Relaxed structures from a DFT study of C at the Σ3 (112)[1-10] symmetric tilt grain boundary in fcc Ir

They can include metastable forms and reference structures, such as a clean host or a free molecule. Learned potentials proposed many of the starting structures, and made any amorphous part.

A slab (CIr128), relaxed in r2SCAN with the first 16 atoms held:
129
Lattice="5.4376 6.6597 0 -5.4376 6.6597 0 0 0 37.24" pbc="T T F"
Ir -2.042 2.775 17.245
Ir 0.677 2.776 17.245
Ir -2.042 9.435 17.245
Ir 0.677 9.435 17.245
Ir -3.402 4.942 18.081
Ir -0.683 4.942 18.081
Ir 2.036 4.942 18.081
Ir -0.683 11.602 18.081
Ir -0.683 1.612 19.157
Ir -3.402 8.273 19.157
Ir -0.683 8.272 19.157
Ir 2.036 8.272 19.157
Ir -4.761 6.105 19.993
Ir -2.042 6.105 19.993
Ir 0.677 6.106 19.993
Ir 3.396 6.105 19.993
Ir -2.045 5.098 6.495
Ir 0.674 5.098 6.495
Ir 3.393 5.098 6.495
Ir 0.674 11.758 6.495
Ir -3.404 7.229 7.211
Ir -0.685 7.229 7.211
Ir 2.034 7.229 7.211
Ir 4.752 7.229 7.211
Ir -2.045 2.768 7.836
Ir 0.674 2.768 7.836
Ir -2.045 9.428 7.836
Ir 0.674 9.428 7.836
Ir -3.405 4.985 8.716
Ir -0.686 4.985 8.716
Ir 2.033 4.985 8.716
Ir -0.686 11.644 8.716
Ir -4.764 7.242 9.528
Ir -2.045 7.242 9.528
Ir 0.674 7.242 9.528
Ir 3.392 7.242 9.528
Ir -0.685 2.787 10.232
Ir 2.034 2.787 10.232
Ir -0.685 9.446 10.232
Ir 2.034 9.447 10.232
Ir -2.044 4.992 11.042
Ir 0.675 4.992 11.042
Ir 3.394 4.992 11.042
Ir 0.675 11.652 11.042
Ir -3.403 7.211 11.854
Ir -0.684 7.211 11.854
Ir 2.034 7.211 11.854
Ir 4.753 7.211 11.854
Ir -2.043 2.788 12.585
Ir 0.676 2.788 12.585
Ir -2.043 9.447 12.585
Ir 0.676 9.448 12.585
Ir -3.404 5.007 13.409
Ir -0.685 5.007 13.409
Ir 2.034 5.007 13.409
Ir -0.685 11.666 13.409
Ir -4.761 7.215 14.217
Ir -2.042 7.215 14.216
Ir 0.676 7.215 14.216
Ir 3.395 7.215 14.216
Ir -0.683 2.772 14.918
Ir 2.035 2.772 14.917
Ir -0.683 9.431 14.918
Ir 2.036 9.431 14.918
Ir -2.042 5.003 15.782
Ir 0.677 5.003 15.782
Ir 3.396 5.003 15.782
Ir 0.677 11.663 15.782
Ir -3.402 7.197 16.609
Ir -0.683 7.196 16.61
Ir 2.036 7.197 16.61
Ir 4.755 7.197 16.61
Ir -0.683 3.868 20.63
Ir 2.034 3.868 20.631
Ir -0.682 10.526 20.633
Ir 2.037 10.528 20.631
Ir 0.678 1.672 21.457
Ir -2.039 8.333 21.458
Ir 0.674 8.334 21.458
Ir 3.395 8.332 21.458
Ir -3.402 6.101 22.32
Ir -0.684 6.098 22.318
Ir 2.034 6.102 22.32
Ir 4.754 6.1 22.318
Ir -2.042 3.884 23.023
Ir 0.676 3.884 23.023
Ir -2.045 10.544 23.023
Ir 0.678 10.544 23.023
Ir -0.685 1.676 23.833
Ir -3.408 8.335 23.833
Ir -0.685 8.335 23.829
Ir 2.038 8.335 23.833
Ir -4.761 6.116 24.649
Ir 3.394 6.116 24.649
Ir -2.042 6.114 24.655
Ir 0.675 6.114 24.655
Ir -0.685 3.88 25.387
Ir 2.034 3.881 25.383
Ir -0.685 10.542 25.396
Ir 2.034 10.541 25.384
Ir 0.678 1.664 26.197
Ir -2.037 8.316 26.184
Ir 0.668 8.317 26.185
Ir 3.39 8.324 26.198
Ir -3.402 6.119 27.002
Ir -0.685 6.117 27.01
Ir 2.03 6.119 27.001
Ir 4.752 6.102 26.99
Ir -2.04 3.903 27.736
Ir 0.668 3.903 27.736
Ir -2.054 10.565 27.705
Ir 0.682 10.566 27.705
Ir -0.686 1.635 28.504
Ir -3.425 8.325 28.528
Ir -0.687 8.322 28.521
Ir 2.054 8.324 28.529
Ir -4.775 6.103 29.386
Ir -2.052 6.105 29.405
Ir 0.679 6.106 29.405
Ir 3.403 6.102 29.387
Ir 2.082 3.92 30.011
Ir -0.685 10.56 30.032
Ir 1.985 10.58 30.011
Ir -0.685 3.985 30.076
Ir 0.776 1.641 30.821
Ir 3.286 8.297 30.824
Ir -2.022 8.434 30.755
Ir 0.649 8.434 30.754
C -0.689 2.652 31.507

A slab (CIr128), relaxed in r2SCAN with the first 16 atoms held:
129
Lattice="5.4376 6.6597 0 -5.4376 6.6597 0 0 0 37.24" pbc="T T F"
Ir -2.042 2.775 17.245
Ir 0.677 2.776 17.245
Ir -2.042 9.435 17.245
Ir 0.677 9.435 17.245
Ir -3.402 4.942 18.081
Ir -0.683 4.942 18.081
Ir 2.036 4.942 18.081
Ir -0.683 11.602 18.081
Ir -0.683 1.612 19.157
Ir -3.402 8.273 19.157
Ir -0.683 8.272 19.157
Ir 2.036 8.272 19.157
Ir -4.761 6.105 19.993
Ir -2.042 6.105 19.993
Ir 0.677 6.106 19.993
Ir 3.396 6.105 19.993
Ir -2.045 5.098 6.494
Ir 0.674 5.098 6.494
Ir 3.393 5.098 6.494
Ir 0.674 11.758 6.494
Ir -3.404 7.229 7.21
Ir -0.685 7.229 7.21
Ir 2.033 7.229 7.21
Ir 4.752 7.229 7.21
Ir -2.045 2.768 7.835
Ir 0.674 2.769 7.835
Ir -2.045 9.428 7.835
Ir 0.674 9.428 7.835
Ir -3.405 4.985 8.715
Ir -0.686 4.985 8.715
Ir 2.032 4.985 8.715
Ir -0.686 11.645 8.715
Ir -4.764 7.242 9.528
Ir -2.045 7.242 9.528
Ir 0.673 7.242 9.528
Ir 3.392 7.242 9.528
Ir -0.685 2.787 10.232
Ir 2.034 2.787 10.232
Ir -0.685 9.447 10.232
Ir 2.033 9.447 10.232
Ir -2.044 4.992 11.041
Ir 0.675 4.992 11.041
Ir 3.394 4.992 11.041
Ir 0.675 11.652 11.041
Ir -3.403 7.211 11.854
Ir -0.684 7.212 11.854
Ir 2.034 7.212 11.854
Ir 4.753 7.212 11.854
Ir -2.043 2.788 12.585
Ir 0.676 2.788 12.585
Ir -2.043 9.448 12.585
Ir 0.676 9.448 12.585
Ir -3.404 5.007 13.409
Ir -0.685 5.007 13.409
Ir 2.034 5.007 13.409
Ir -0.685 11.666 13.409
Ir -4.761 7.215 14.216
Ir -2.042 7.215 14.216
Ir 0.676 7.215 14.216
Ir 3.395 7.215 14.216
Ir -0.683 2.772 14.917
Ir 2.035 2.772 14.917
Ir -0.684 9.431 14.917
Ir 2.035 9.431 14.918
Ir -2.042 5.003 15.782
Ir 0.677 5.003 15.782
Ir 3.396 5.003 15.782
Ir 0.677 11.663 15.782
Ir -3.402 7.196 16.609
Ir -0.683 7.197 16.609
Ir 2.036 7.197 16.61
Ir 4.755 7.197 16.61
Ir -0.683 3.868 20.632
Ir 2.036 3.868 20.63
Ir -0.683 10.527 20.632
Ir 2.036 10.526 20.629
Ir 0.676 1.673 21.457
Ir -2.041 8.332 21.457
Ir 0.678 8.334 21.453
Ir 3.395 8.334 21.454
Ir -3.402 6.103 22.319
Ir -0.685 6.102 22.323
Ir 2.035 6.101 22.323
Ir 4.756 6.101 22.322
Ir -2.043 3.885 23.025
Ir 0.675 3.885 23.025
Ir -2.041 10.544 23.024
Ir 0.677 10.544 23.025
Ir -0.685 1.674 23.833
Ir -3.404 8.336 23.825
Ir -0.685 8.335 23.833
Ir 2.034 8.338 23.829
Ir 0.681 6.115 24.65
Ir 3.389 6.114 24.65
Ir -4.765 6.117 24.654
Ir -2.04 6.117 24.653
Ir -0.687 3.882 25.386
Ir 2.034 3.879 25.382
Ir -0.683 10.541 25.387
Ir 2.034 10.54 25.39
Ir 0.668 1.663 26.192
Ir -2.038 8.322 26.192
Ir 0.676 8.321 26.194
Ir 3.392 8.32 26.193
Ir -3.404 6.107 26.983
Ir -0.688 6.118 27.01
Ir 2.034 6.119 27.007
Ir 4.756 6.118 27.011
Ir -2.045 3.921 27.727
Ir 0.676 3.911 27.717
Ir -2.048 10.57 27.717
Ir 0.673 10.581 27.728
Ir -0.692 1.663 28.515
Ir -3.405 8.345 28.457
Ir -0.681 8.323 28.513
Ir 2.032 8.306 28.529
Ir 0.66 6.083 29.399
Ir 3.405 6.083 29.4
Ir -4.767 6.067 29.468
Ir -2.044 6.069 29.464
Ir -0.668 3.892 30.033
Ir 2.032 3.914 30.039
Ir -0.703 10.551 30.034
Ir 2.033 10.476 30.052
C -3.407 6.972 30.706
Ir 0.65 8.398 30.746
Ir 3.414 8.398 30.747
Ir 0.631 1.741 30.803
Ir -2.006 8.399 30.803

A slab (CIr128), relaxed in r2SCAN with the first 16 atoms held:
129
Lattice="5.4376 6.6597 0 -5.4376 6.6597 0 0 0 37.24" pbc="T T F"
Ir -2.042 2.775 17.245
Ir 0.677 2.776 17.245
Ir -2.042 9.435 17.245
Ir 0.677 9.435 17.245
Ir -3.402 4.942 18.081
Ir -0.683 4.942 18.081
Ir 2.036 4.942 18.081
Ir -0.683 11.602 18.081
Ir -0.683 1.612 19.157
Ir -3.402 8.273 19.157
Ir -0.683 8.272 19.157
Ir 2.036 8.272 19.157
Ir -4.761 6.105 19.993
Ir -2.042 6.105 19.993
Ir 0.677 6.106 19.993
Ir 3.396 6.105 19.993
C 2.032 4.904 5.275
Ir 0.567 5.037 6.369
Ir 3.496 5.034 6.371
Ir -2.052 5.098 6.487
Ir 0.679 11.758 6.488
Ir -3.404 7.219 7.211
Ir -0.693 7.239 7.218
Ir 2.032 7.241 7.216
Ir 4.761 7.238 7.217
Ir -2.044 2.758 7.84
Ir 0.672 9.418 7.84
Ir 0.671 2.773 7.865
Ir -2.043 9.432 7.866
Ir -3.405 4.981 8.709
Ir -0.675 4.988 8.707
Ir 2.034 4.973 8.72
Ir -0.696 11.649 8.707
Ir -4.765 7.236 9.523
Ir -2.044 7.237 9.523
Ir 0.675 7.234 9.513
Ir 3.39 7.234 9.513
Ir -0.69 2.791 10.238
Ir 2.033 2.786 10.235
Ir 2.034 9.449 10.234
Ir -0.681 9.451 10.239
Ir 0.669 4.994 11.037
Ir 3.399 4.993 11.037
Ir -2.057 4.992 11.069
Ir 0.688 11.653 11.069
Ir -3.403 7.216 11.849
Ir -0.684 7.208 11.851
Ir 2.034 7.205 11.851
Ir 4.753 7.208 11.851
Ir -2.043 2.78 12.586
Ir 0.674 2.786 12.586
Ir -2.042 9.446 12.585
Ir 0.675 9.44 12.585
Ir -3.404 5.004 13.405
Ir -0.678 5.005 13.403
Ir 2.034 5.005 13.409
Ir -0.692 11.665 13.403
Ir -4.762 7.215 14.218
Ir -2.042 7.216 14.218
Ir 0.677 7.214 14.216
Ir 3.395 7.214 14.216
Ir -0.684 2.772 14.919
Ir 2.035 2.77 14.918
Ir -0.683 9.432 14.919
Ir 2.035 9.429 14.921
Ir -2.045 5.003 15.778
Ir 0.675 5.001 15.78
Ir 3.398 5 15.78
Ir 0.681 11.663 15.779
Ir -3.402 7.196 16.608
Ir -0.682 7.196 16.609
Ir 2.036 7.197 16.604
Ir 4.754 7.196 16.609
Ir -0.683 3.867 20.629
Ir 2.036 3.867 20.628
Ir -0.683 10.526 20.629
Ir 2.036 10.527 20.628
Ir 0.677 1.673 21.456
Ir -2.042 8.333 21.456
Ir 0.677 8.333 21.456
Ir 3.396 8.333 21.456
Ir -3.402 6.101 22.32
Ir -0.683 6.102 22.32
Ir 2.035 6.102 22.32
Ir 4.754 6.102 22.32
Ir -2.042 3.885 23.021
Ir 0.676 3.886 23.021
Ir -2.042 10.545 23.021
Ir 0.676 10.545 23.021
Ir -0.685 1.677 23.829
Ir -3.404 8.337 23.828
Ir -0.685 8.337 23.829
Ir 2.034 8.337 23.829
Ir -4.762 6.118 24.653
Ir -2.043 6.118 24.653
Ir 0.676 6.118 24.653
Ir 3.395 6.118 24.653
Ir -0.684 3.882 25.383
Ir 2.034 3.882 25.384
Ir -0.684 10.541 25.383
Ir 2.034 10.541 25.383
Ir 0.675 1.662 26.196
Ir -2.044 8.322 26.196
Ir 0.675 8.322 26.196
Ir 3.394 8.322 26.196
Ir -3.404 6.117 27.006
Ir -0.685 6.117 27.006
Ir 2.033 6.117 27.005
Ir 4.752 6.117 27.006
Ir -2.045 3.912 27.709
Ir 0.674 3.912 27.709
Ir -2.045 10.572 27.709
Ir 0.673 10.572 27.709
Ir -0.686 1.655 28.522
Ir -3.405 8.315 28.522
Ir -0.686 8.315 28.522
Ir 2.033 8.315 28.522
Ir -4.763 6.098 29.401
Ir -2.045 6.098 29.401
Ir 0.674 6.098 29.401
Ir 3.393 6.098 29.401
Ir -0.685 3.899 30.027
Ir 2.034 3.899 30.027
Ir -0.685 10.559 30.027
Ir 2.034 10.559 30.027
Ir 0.674 1.769 30.742
Ir -2.045 8.428 30.742
Ir 0.674 8.429 30.742
Ir 3.393 8.429 30.742
